Relaxed surfaces of LaBiS2O (C2/m)

Miller indices refer to the conventional cell with roughly a = 27.9 Å, b = 4.0 Å, c = 4.1 Å, beta = 90.8°. A slab's termination, or an adsorbate's site, needn't be the most stable one. Unless it was free, the lattice is the bulk crystal's, which may come from another functional.

A (100) slab (2 Bi, 2 La, 2 O and 4 S atoms), relaxed in r2SCAN+D4:
10
Lattice="4.0157 0 0 0 4.0976 0 0 0 26.1833" pbc="T T F"
S 2.008 1.005 7.685
Bi 0 2.736 7.962
S 0 2.854 10.433
La 2.008 0.81 11.848
O 0 0.805 13.099
O 2.008 2.856 13.085
La 0 2.852 14.335
S 2.008 0.808 15.75
Bi 2.008 0.926 18.222
S 0 2.656 18.499
